Relaxed structures: amorphous Fe58B35Co7

A learned potential made each cell by melting and quenching, and DFT then relaxed it at 0 K.

A cell of the glass, with its volume free (35 B, 7 Co and 58 Fe atoms), relaxed in r2SCAN:
100
Lattice="9.7775 0 0 0 9.7775 0 0 0 9.7775" pbc="T T T"
B 3.283 8.05 0.289
Fe 8.673 4.207 0.362
Co 8.825 6.771 0.384
B 6.531 0.486 0.471
B 6.784 3.44 0.625
Fe 4.555 0.002 0.748
Fe 6.641 5.717 0.707
Fe 6.691 8.251 0.682
B 2.481 9.553 0.832
B 9.414 1.399 0.915
B 2.551 4.086 0.876
Fe 3.141 6.032 0.887
Fe 4.811 4.129 0.993
Fe 3.391 2.112 1.24
B 8.129 2.584 1.553
Co 0.971 2.738 1.584
B 8.599 8.321 1.688
Fe 7.97 0.417 1.796
Fe 0.912 5.219 1.815
B 2.265 7.957 1.75
Fe 4.642 7.656 1.876
Fe 6.078 1.907 1.961
B 8.56 5.544 1.969
Fe 0.653 9.624 1.983
B 9.186 3.853 2.445
Fe 7.082 4.138 2.633
Fe 7.189 6.993 2.745
Fe 0.257 7.211 2.668
Co 4.941 5.655 2.785
Fe 2.822 4.333 2.936
B 4.399 1.323 3.042
B 2.416 2.029 2.987
Fe 5.794 9.349 2.959
Fe 3.057 9.55 2.984
Fe 8.748 1.99 3.434
Fe 4.892 3.431 3.521
Fe 2.633 6.948 3.51
B 7.352 0.578 3.688
Fe 8.666 8.798 3.838
B 1.173 8.679 3.933
Fe 0.866 3.411 3.989
Fe 8.932 5.366 3.973
Fe 1.096 0.973 4.182
B 1.315 5.468 4.174
Fe 4.842 7.488 4.496
Fe 5.922 1.596 4.578
B 4.534 9.758 4.593
B 4.189 5.338 4.669
Fe 6.366 5.414 4.707
Co 3.362 1.731 4.795
B 7.823 6.998 4.77
Fe 7.896 3.445 5.095
B 7.971 1.095 5.249
Fe 0.362 7.121 5.237
Fe 2.705 8.915 5.361
Co 2.779 4.186 5.528
Fe 6.585 9.234 5.474
B 1.69 2.503 5.672
Fe 5.031 3.487 5.866
Fe 2.616 6.529 5.893
Fe 0.094 9.339 5.875
Fe 9.526 2.059 6.021
B 6.476 7.157 6
Fe 0.448 4.712 6.082
B 8.164 7.917 6.222
B 6.782 4.197 6.539
Fe 8.049 5.758 6.541
Fe 4.595 0.824 6.641
B 3.249 2.551 6.716
Fe 4.965 5.725 6.748
Fe 1.871 0.806 6.865
Fe 4.704 8.102 6.868
Fe 6.808 1.99 6.971
B 1.644 8.229 7.078
Co 8.147 0.01 7.298
B 2.167 5.031 7.312
B 4.831 2.724 7.657
Fe 1.425 3.116 7.66
Fe 8.665 3.614 7.707
Fe 9.56 7.325 7.734
B 9.702 1.349 7.914
B 0.575 9.317 8.021
Fe 6.893 7.256 8.17
Fe 2.98 6.642 8.293
Co 3.128 9.102 8.374
Fe 5.975 9.572 8.411
Fe 6.325 4.341 8.505
Fe 3.357 1.609 8.618
B 8.393 5.586 8.589
Fe 3.538 4.178 8.675
B 4.922 5.877 9.032
Fe 0.951 5.148 9.098
B 4.829 7.695 9.249
Fe 7.847 1.858 9.301
B 0.137 2.716 9.294
Fe 5.485 2.109 9.388
Fe 1.207 0.921 9.498
Fe 8.736 9.248 9.476
B 1.952 2.887 9.588
Fe 1.154 7.886 9.731

A cell of the glass, with its volume free (35 B, 7 Co and 58 Fe atoms), relaxed in r2SCAN:
100
Lattice="9.796 0 0 0 9.796 0 0 0 9.796" pbc="T T T"
B 8.079 5.73 0.042
B 3.987 4.078 0.082
Fe 7.901 3.557 0.192
Fe 2.119 5.12 0.306
Fe 4.07 7.463 0.491
Fe 4.031 0.22 0.612
Fe 0.719 3.08 0.786
B 9.485 9.224 0.791
Co 3.134 2.468 0.879
Fe 8.113 7.627 0.925
Fe 1.391 0.416 1.236
B 4.29 5.499 1.215
Fe 1.001 7.451 1.229
Fe 8.787 1.368 1.412
Fe 5.472 3.836 1.414
Fe 6.646 0.157 1.507
B 6.052 7.637 1.499
B 2.786 8.64 1.474
Fe 9.396 5.393 1.646
B 5.095 1.628 1.937
B 8.829 3.389 2.132
Fe 7.047 5.68 2.186
B 1.424 5.58 2.441
B 1.536 2.277 2.543
Fe 7.007 2.512 2.575
Fe 3.146 6.535 2.63
Fe 4.614 8.702 2.592
Fe 2.77 4.011 2.722
B 8.728 7.139 2.782
Fe 9.354 9.213 2.833
Fe 3.3 1.047 2.881
B 4.743 5.055 2.89
B 7.691 0.652 3.249
B 1.149 0.743 3.299
Co 7.046 8.307 3.256
Fe 2.101 8.73 3.277
Fe 4.715 2.976 3.549
Fe 0.457 4.062 3.548
B 8.164 3.82 3.694
Co 5.692 0.665 3.807
Fe 0.644 6.961 3.923
Fe 5.531 6.689 3.968
Fe 9.307 1.877 4.087
B 1.903 5.36 4.25
B 3.71 7.702 4.249
Fe 6.306 4.467 4.396
Fe 8.228 5.882 4.412
B 8.68 7.954 4.439
Co 2.134 2.1 4.587
B 5.317 8.654 4.682
B 4.233 1.666 4.938
Fe 3.854 5.287 4.853
Fe 0.649 9.452 5.024
Fe 7.033 2.24 5.082
Fe 3.456 9.617 5.076
B 0.323 5.347 5.244
B 2.185 7.988 5.226
Fe 8.057 9.786 5.161
Co 6.909 7.846 5.741
Fe 8.803 3.751 5.827
Fe 1.843 3.921 5.983
Fe 4.775 3.315 6.15
Co 1.758 6.368 6.209
Fe 5.524 0.323 6.334
Fe 4.14 7.515 6.265
B 6.75 3.978 6.431
B 8.679 1.565 6.52
Fe 9.364 7.504 6.453
Fe 0.888 1.69 6.578
Fe 5.988 5.918 6.639
Fe 3.259 1.507 6.762
B 9.571 9.745 6.949
B 0.09 5.224 6.973
Fe 1.831 8.961 7.097
Fe 3.635 5.245 7.333
B 5.861 8.179 7.42
Fe 7.125 2.321 7.637
Fe 7.564 9.663 7.556
B 5.049 2.045 7.741
Fe 7.934 4.924 7.859
B 1.617 5.068 7.89
Fe 3.976 9.15 8.109
Fe 0.218 3.47 8.209
Fe 7.687 7.311 8.246
Fe 2.705 3.256 8.313
B 4.752 7.051 8.288
Fe 5.572 4.084 8.399
Fe 2.441 7.035 8.481
Fe 1.897 1.012 8.828
Fe 9.345 1.228 8.8
B 3.869 1.455 8.817
Co 0.138 8.544 8.753
Fe 0.088 6.101 8.964
B 4.131 5.687 9.249
Fe 6.009 8.747 9.421
B 7.369 1.187 9.451
B 2.322 8.818 9.548
B 8.078 9.395 9.587
Fe 5.597 1.998 9.74
Fe 6.105 6.105 9.789

A cell of the glass, with its volume free (35 B, 7 Co and 58 Fe atoms), relaxed in r2SCAN:
100
Lattice="9.7938 0 0 0 9.7938 0 0 0 9.7938" pbc="T T T"
B 9.337 6.797 0.084
Fe 3.041 8.331 0.332
Fe 2.799 3.469 0.388
Fe 0.664 8.647 0.414
B 5.884 1.515 0.479
B 4.768 7.223 0.51
Co 7.899 1.358 0.807
B 8.406 3.654 1.024
Fe 6.4 3.463 1.25
Fe 3.191 5.799 1.153
Fe 5.929 9.189 1.176
Fe 1.961 0.848 1.297
Co 0.278 2.586 1.3
B 9.542 0.539 1.609
Fe 8.226 7.881 1.626
B 1.308 4.463 1.668
Fe 1.053 6.752 1.669
B 4.498 4.206 1.832
Fe 6.13 6.416 1.832
B 3.827 9.682 1.785
Fe 4.449 1.937 1.981
B 6.519 1.493 2.216
Fe 8.782 5.357 2.183
B 2.257 8.592 2.151
Fe 4.21 7.82 2.606
Fe 2.516 3.057 2.941
Fe 8.244 2.834 2.971
B 0.408 3.615 3.04
Fe 0.379 8.865 2.975
B 6.461 8.186 3.056
Fe 7.889 0.141 3.304
Fe 6.585 4.771 3.378
Fe 3.949 5.503 3.387
Fe 5.371 0.123 3.463
Co 0.547 1.453 3.486
B 4.578 3.547 3.487
Fe 1.471 5.259 3.462
Fe 2.939 0.251 3.58
B 0.142 6.801 3.595
Fe 7.85 6.995 3.903
Fe 2.267 7.6 4.101
B 4.065 1.963 4.212
Fe 6.122 2.332 4.156
Co 5.465 6.864 4.568
Fe 8.997 4.999 4.657
B 4.255 8.48 4.83
B 1.283 9.619 4.784
Fe 0.798 3.332 5.043
B 7.199 3.806 5.141
Fe 8.433 2.219 5.218
B 0.936 6.275 5.156
B 6.891 0.895 5.328
B 7.035 5.537 5.324
Fe 9.617 8.13 5.309
Fe 6.851 8.716 5.288
Fe 5.152 4.548 5.356
Fe 2.698 5.039 5.432
B 0.209 0.996 5.474
Fe 2.319 1.55 5.553
B 2.842 9.196 5.585
Fe 4.821 0.525 5.718
Fe 4.143 2.795 6.293
B 4.221 6.22 6.322
Fe 2.24 7.227 6.573
Fe 8.429 0.218 6.738
B 2.113 3.442 6.683
Fe 7.934 6.772 6.653
Fe 0.689 5.196 6.916
Co 5.362 7.941 6.865
Fe 6.58 2.356 6.995
Fe 8.153 4.353 7.017
Fe 1.182 9.688 6.988
Fe 0.259 2.39 7.16
Fe 5.936 5.504 7.381
B 7.275 8.492 7.449
B 4.577 1.356 7.623
Fe 3.535 9.354 7.598
Fe 3.508 4.657 7.74
Fe 9.64 7.907 7.871
Fe 2.549 1.962 8.185
B 1.668 3.968 8.332
B 9.128 5.95 8.296
Fe 6.138 0.25 8.386
Fe 3.888 6.868 8.404
B 1.92 8.242 8.391
B 7.94 1.223 8.455
B 6.623 3.928 8.588
Co 4.966 2.813 8.915
Fe 1.537 6.342 8.934
B 2.075 0.094 9.026
Fe 8.469 3.036 8.952
Fe 0.121 0.903 9.143
Fe 6.499 7.34 9.077
B 4.865 8.572 9.082
B 0.875 2.767 9.237
Fe 8.169 9.075 9.335
Co 4.05 0.728 9.698
Fe 5.158 5.095 9.721
Fe 7.666 5.347 9.673
Fe 0.265 4.673 9.756

A cell of the glass, with its volume free (35 B, 7 Co and 58 Fe atoms), relaxed in r2SCAN:
100
Lattice="9.7692 0 0 0 9.7692 0 0 0 9.7692" pbc="T T T"
B 0.372 5.018 0.119
B 3.886 5.457 0.108
B 8.506 1.289 0.226
B 6.136 8.348 0.239
Fe 0.171 2.872 0.336
Fe 7.283 3.197 0.339
Co 2.199 4.393 0.327
Fe 0.012 7.219 0.584
Fe 0.718 0.267 0.674
B 6.968 5.269 0.687
Fe 6.596 0.657 1.014
Fe 2.676 6.851 0.981
B 2.365 8.878 1.088
Fe 2.56 2.221 1.255
Fe 4.926 4.008 1.37
Fe 4.382 8.833 1.385
Fe 5.189 6.487 1.45
B 1.139 5.64 1.639
Fe 7.406 7.144 1.607
Fe 8.891 4.993 1.723
Fe 8.538 9.359 2.101
B 6.249 2.628 2.225
Fe 4.596 1.348 2.278
Fe 8.382 2.268 2.284
B 2.672 0.142 2.455
Fe 3.065 5.068 2.548
Fe 0.954 3.474 2.646
B 9.189 7.146 2.603
Fe 1.313 8.009 2.639
Fe 6.773 4.654 2.704
Fe 0.648 0.841 3.075
B 6.653 1.161 3.054
Co 5.92 8.99 3.196
B 4.971 5.674 3.441
B 6.355 6.794 3.449
Fe 3.584 7.466 3.549
B 7.755 7.987 3.463
Fe 4.612 3.504 3.75
B 8.904 3.95 3.72
Fe 0.9 5.62 3.748
B 3.976 9.753 3.736
Fe 2.705 1.881 3.782
Fe 8.27 6.007 4.06
B 9.15 2.204 4.247
B 2.448 4 4.244
Fe 7.992 0.439 4.46
Fe 7.151 2.941 4.508
Co 9.495 8.203 4.482
Fe 2.193 9.12 4.633
Fe 5.395 1.331 4.763
B 5.153 6.976 4.8
B 1.652 7.154 4.904
Fe 0.838 3.172 5.157
Fe 6.29 5.141 5.163
Fe 3.737 5.406 5.174
Fe 6.84 8.098 5.269
B 3.479 0.858 5.397
Fe 0.532 0.678 5.509
B 9.74 6.405 5.502
Fe 4.636 8.911 5.628
B 5.344 3.192 5.755
Fe 8.67 4.441 5.949
Fe 3.168 2.898 6.029
Co 1.612 5.346 6.109
B 6.72 0.41 6.218
Fe 8.605 1.991 6.438
Fe 8.038 6.789 6.636
Fe 3.071 7.398 6.643
Fe 0.796 7.992 6.71
B 1.305 2.064 6.82
B 5.14 4.596 6.812
Fe 5.359 6.652 6.888
Fe 8.517 9.195 6.887
Fe 2.488 0.261 7.042
Fe 4.835 1.157 7.21
B 6.879 5.247 7.233
B 9.724 5.844 7.184
Fe 6.733 3.199 7.355
B 4.553 3.215 7.744
Fe 6.225 8.698 7.657
Fe 0.721 3.783 7.835
Fe 3.312 5.053 7.786
B 4.135 8.968 7.84
Fe 0.161 1.015 8.252
Co 7.179 1.058 8.318
B 9.095 7.234 8.282
Fe 2.609 2.438 8.422
B 8.553 2.673 8.486
Fe 1.353 6.237 8.545
Co 8.46 4.905 8.681
B 0.282 8.648 8.656
Fe 5.628 4.827 8.888
Fe 2.264 8.387 8.879
Fe 7.044 6.797 8.984
Co 4.483 7.287 9.001
B 5.369 9.757 9.163
B 3.905 3.725 9.373
Fe 5.172 2.141 9.507
Fe 8.199 8.969 9.466
Fe 3.402 0.526 9.565
